Relaxed structures: I-42d AgGaTe2(110) on Pnnm FeSe2(001)

2 cells of AgGaTe2(110) on 4 of FeSe2(001), with [1-1-1] along [110]; the film is strained by +2.7% and −1.0% in the plane and −0.8% along its normal. The learned potential PET-MAD placed the film on the substrate, for up to three pairs of terminations. DFT then relaxed up to 6 Å on each side of the interface, with the rest of the substrate held and the rest of the film rigid, and the same atoms of each slab alone.

The interface (20 Ag, 52 Fe, 20 Ga, 104 Se and 40 Te atoms), relaxed in r2SCAN+rVV10:
236
Lattice="4.7704 5.745 0 -9.5407 11.4899 0 0 0 57.6" pbc="T T F"
Se 0.958 2.055 6.857
Se -0.958 3.684 6.851
Se -3.813 7.8 6.857
Se 0.958 7.8 6.857
Se -5.728 9.429 6.851
Se -0.958 9.429 6.851
Se -3.813 13.545 6.857
Se -5.728 15.174 6.851
Fe 0 5.743 7.146
Fe 4.77 5.743 7.146
Fe -4.77 11.488 7.146
Fe 0 11.488 7.146
Fe -2.384 2.871 8.639
Fe -7.154 8.616 8.639
Fe -2.383 8.616 8.639
Fe -7.154 14.361 8.639
Se -3.377 4.964 8.704
Se 1.393 4.964 8.704
Se -1.391 6.523 8.707
Se 3.379 6.523 8.707
Se -8.148 10.709 8.704
Se -3.377 10.709 8.704
Se -6.162 12.268 8.707
Se -1.391 12.268 8.707
Se 1.018 2.126 10.437
Se -1.019 3.619 10.437
Se -3.752 7.871 10.437
Se 1.018 7.871 10.437
Se -5.79 9.364 10.437
Se -1.019 9.364 10.437
Se -3.752 13.616 10.437
Se -5.79 15.109 10.437
Fe -4.767 5.744 10.452
Fe 0.003 5.744 10.452
Fe -9.537 11.489 10.452
Fe -4.767 11.489 10.452
Fe -2.385 2.873 12.23
Fe 2.385 2.873 12.23
Se -3.403 4.995 12.23
Se 1.367 4.995 12.23
Se -1.367 6.495 12.23
Se 3.403 6.495 12.23
Fe -7.156 8.617 12.23
Fe -2.385 8.617 12.23
Se -8.174 10.74 12.23
Se -3.403 10.74 12.23
Se -6.137 12.24 12.23
Se -1.367 12.24 12.23
Fe 0 0 14.015
Se 1.018 2.122 14.015
Se -1.018 3.623 14.015
Fe -4.77 5.745 14.015
Fe 0 5.745 14.015
Se -3.752 7.867 14.015
Se 1.018 7.867 14.015
Se -5.788 9.368 14.015
Se -1.018 9.368 14.015
Fe -4.77 11.49 14.015
Se -3.752 13.612 14.015
Se -5.788 15.113 14.015
Fe -2.385 2.873 15.801
Fe 2.385 2.873 15.801
Se -3.403 4.995 15.801
Se 1.367 4.995 15.801
Se -1.367 6.495 15.801
Se 3.403 6.495 15.801
Fe -7.156 8.617 15.801
Fe -2.385 8.617 15.801
Se -8.174 10.74 15.801
Se -3.403 10.74 15.801
Se -6.137 12.24 15.801
Se -1.367 12.24 15.801
Fe 0 0 17.587
Se 1.018 2.122 17.587
Se -1.018 3.623 17.587
Fe -4.77 5.745 17.587
Fe 0 5.745 17.587
Se -3.752 7.867 17.587
Se 1.018 7.867 17.587
Se -5.788 9.368 17.587
Se -1.018 9.368 17.587
Fe -4.77 11.49 17.587
Se -3.752 13.612 17.587
Se -5.788 15.113 17.587
Fe -2.385 2.873 19.373
Fe 2.385 2.873 19.373
Se -3.403 4.995 19.373
Se 1.367 4.995 19.373
Se -1.367 6.495 19.373
Se 3.403 6.495 19.373
Fe -7.156 8.617 19.373
Fe -2.385 8.617 19.373
Se -8.174 10.74 19.373
Se -3.403 10.74 19.373
Se -6.137 12.24 19.373
Se -1.367 12.24 19.373
Fe 0 0 21.159
Se 1.018 2.122 21.159
Se -1.018 3.623 21.159
Fe -4.77 5.745 21.159
Fe 0 5.745 21.159
Se -3.752 7.867 21.159
Se 1.018 7.867 21.159
Se -5.788 9.368 21.159
Se -1.018 9.368 21.159
Fe -4.77 11.49 21.159
Se -3.752 13.612 21.159
Se -5.788 15.113 21.159
Fe -2.385 2.873 22.945
Fe 2.385 2.873 22.945
Se -3.403 4.995 22.945
Se 1.367 4.995 22.945
Se -1.367 6.495 22.945
Se 3.403 6.495 22.945
Fe -7.156 8.617 22.945
Fe -2.385 8.617 22.945
Se -8.174 10.74 22.945
Se -3.403 10.74 22.945
Se -6.137 12.24 22.945
Se -1.367 12.24 22.945
Se 1.02 2.126 24.731
Se -1.015 3.633 24.728
Fe -4.769 5.748 24.718
Fe 0.01 5.749 24.717
Se -3.742 7.864 24.74
Se 1.025 7.869 24.725
Se -5.791 9.356 24.733
Se -1.015 9.373 24.721
Fe -4.778 11.489 24.737
Se -3.755 13.6 24.723
Se -5.793 15.111 24.735
Fe -4.767 17.229 24.72
Se -8.178 10.706 26.442
Fe -2.387 2.894 26.497
Fe 2.38 2.885 26.542
Se -3.393 5.007 26.468
Se 1.382 5.002 26.502
Se -1.332 6.515 26.492
Se 3.396 6.51 26.51
Fe -2.352 8.614 26.512
Se -6.166 12.233 26.465
Se -1.368 12.227 26.531
Fe -2.402 14.331 26.502
Se -3.396 10.73 26.553
Fe -9.418 11.492 28.127
Se 0.922 2.141 28.204
Fe -4.681 5.722 28.242
Fe 0.04 5.793 28.206
Se -5.713 9.253 28.218
Se -0.881 9.38 28.211
Fe -4.954 11.423 28.19
Se -1.097 3.739 28.274
Se -3.71 7.825 28.273
Se 1.066 7.867 28.297
Se -3.938 13.552 28.261
Se -5.756 15.219 28.381
Ga -3.029 4.928 29.822
Te -7.272 11.321 29.92
Ga -2.706 14.364 30.265
Te -1.057 6.72 30.411
Ag -2.427 9.231 30.381
Te -1.414 11.978 30.378
Te 1.095 4.622 30.525
Ag 0.416 1.934 30.872
Te -4.697 13.722 32.122
Ga 2.918 3.972 32.415
Te -3.184 4.222 32.428
Ag -5.72 11.111 32.407
Ag 0.796 7.058 32.486
Ga -4.718 6.328 32.576
Te -3.898 8.913 32.623
Te 3.581 6.503 32.685
Ag -1.248 4.873 34.316
Te 1.223 3.538 34.485
Ag -3.499 13.873 34.603
Ga -2.279 9.448 34.653
Te -7.298 10.758 34.694
Te -1.468 11.934 34.673
Ga 0.308 1.085 34.799
Te -0.443 7.568 34.933
Te 3.39 6.35 36.794
Te -3.765 9.223 36.794
Ag 2.563 3.709 36.881
Te -2.502 4.763 36.944
Ag -4.592 6.581 36.881
Ga 1.349 8.046 36.862
Ga -5.807 10.919 36.862
Te -4.887 13.38 36.944
Te -0.12 7.637 39.015
Te -7.276 10.509 39.015
Ag 0.175 0.838 39.075
Ga -1.034 5.172 39.098
Ag -2.21 9.455 39.075
Ga -3.419 13.79 39.098
Te 1.011 3.476 39.162
Te -1.375 12.093 39.162
Te -2.573 4.914 41.227
Te -4.958 13.531 41.227
Ga 2.541 3.738 41.295
Ga -4.614 6.61 41.295
Ag 1.371 8.017 41.315
Ag -5.785 10.89 41.315
Te 3.461 6.199 41.378
Te -3.695 9.072 41.378
Te 1.073 3.328 43.449
Te -1.313 11.945 43.449
Ga 0.159 0.864 43.531
Ag -1.018 5.146 43.508
Ga -2.227 9.481 43.531
Ag -3.403 13.764 43.508
Te -0.182 7.785 43.596
Te -7.338 10.657 43.596
Ag 2.563 3.709 45.748
Te 3.39 6.35 45.661
Ag -4.592 6.581 45.748
Ga 1.349 8.046 45.729
Te -3.765 9.223 45.661
Ga -5.807 10.919 45.729
Te -2.502 4.763 45.811
Te -4.887 13.38 45.811
Te -0.175 7.656 47.838
Te -7.331 10.528 47.838
Ga -0.961 5.151 47.94
Ga -3.346 13.768 47.94
Te 0.989 3.338 48.022
Te -1.396 11.956 48.022
Ag -0.128 0.676 48.17
Ag -2.513 9.293 48.17
Ga 3.015 3.957 49.547
Ga -4.14 6.83 49.547
Ag 1.957 7.91 49.524
Ag -5.199 10.783 49.524
Te -2.42 4.929 50.101
Te -4.805 13.546 50.101
Te 3.587 6.106 50.717
Te -3.569 8.979 50.717

The strained slab of I-42d AgGaTe2(110) alone (20 Ag, 20 Ga and 40 Te atoms), relaxed in r2SCAN+rVV10:
80
Lattice="4.7704 5.745 0 -9.5407 11.4899 0 0 0 34.56" pbc="T T F"
Te 0.08 7.48 6.775
Te -7.076 10.352 6.777
Te 1.269 3.422 7.388
Te -1.117 12.039 7.388
Ga -0.443 5.33 7.957
Ag -1.507 9.305 7.966
Ag -8.664 12.178 7.966
Ga -2.829 13.947 7.958
Ag 1.149 7.801 9.29
Ag -6.006 10.672 9.291
Ga 2.742 3.639 9.536
Te -2.466 4.692 9.459
Ga -4.413 6.512 9.536
Te -4.851 13.31 9.46
Te 3.515 6.154 9.645
Te -3.64 9.026 9.645
Te 1.227 3.252 11.674
Ag -0.885 5.051 11.731
Te -1.158 11.869 11.674
Ag -3.27 13.669 11.731
Ga 0.249 0.814 11.762
Te -0.087 7.725 11.808
Ga -2.136 9.431 11.762
Te -7.243 10.597 11.808
Te 3.502 6.283 13.892
Te -3.653 9.156 13.892
Ag 2.675 3.642 13.98
Te -2.39 4.696 14.043
Ag -4.481 6.514 13.98
Ga 1.461 7.979 13.96
Ga -5.695 10.852 13.96
Te -4.775 13.313 14.043
Te -0.008 7.57 16.114
Te -7.164 10.442 16.114
Ag 0.287 0.771 16.173
Ga -0.922 5.105 16.196
Ag -2.099 9.388 16.173
Ga -3.308 13.723 16.196
Te 1.122 3.409 16.261
Te -1.263 12.026 16.261
Te -2.461 4.847 18.325
Te -4.846 13.464 18.325
Ga 2.653 3.671 18.394
Ga -4.503 6.543 18.394
Ag 1.482 7.95 18.413
Ag -5.673 10.823 18.413
Te 3.573 6.132 18.476
Te -3.583 9.005 18.476
Te 1.184 3.261 20.547
Te -1.201 11.878 20.547
Ga 0.27 0.796 20.629
Ag -0.906 5.079 20.607
Ga -2.115 9.414 20.629
Ag -3.291 13.697 20.607
Te -0.07 7.718 20.694
Te -7.226 10.59 20.694
Ag 2.675 3.642 22.847
Te 3.502 6.283 22.759
Ag -4.481 6.514 22.847
Ga 1.461 7.979 22.827
Te -3.653 9.156 22.759
Ga -5.695 10.852 22.827
Te -2.39 4.696 22.909
Te -4.775 13.313 22.909
Te -0.063 7.588 24.936
Te -7.219 10.461 24.936
Ga -0.849 5.084 25.038
Ga -3.235 13.701 25.038
Te 1.101 3.271 25.12
Te -1.284 11.889 25.12
Ag -0.016 0.609 25.268
Ag -2.401 9.226 25.268
Ga 3.127 3.89 26.645
Ga -4.029 6.762 26.645
Ag 2.068 7.843 26.623
Ag -5.087 10.716 26.623
Te -2.308 4.862 27.2
Te -4.693 13.479 27.2
Te 3.699 6.039 27.816
Te -3.457 8.911 27.816
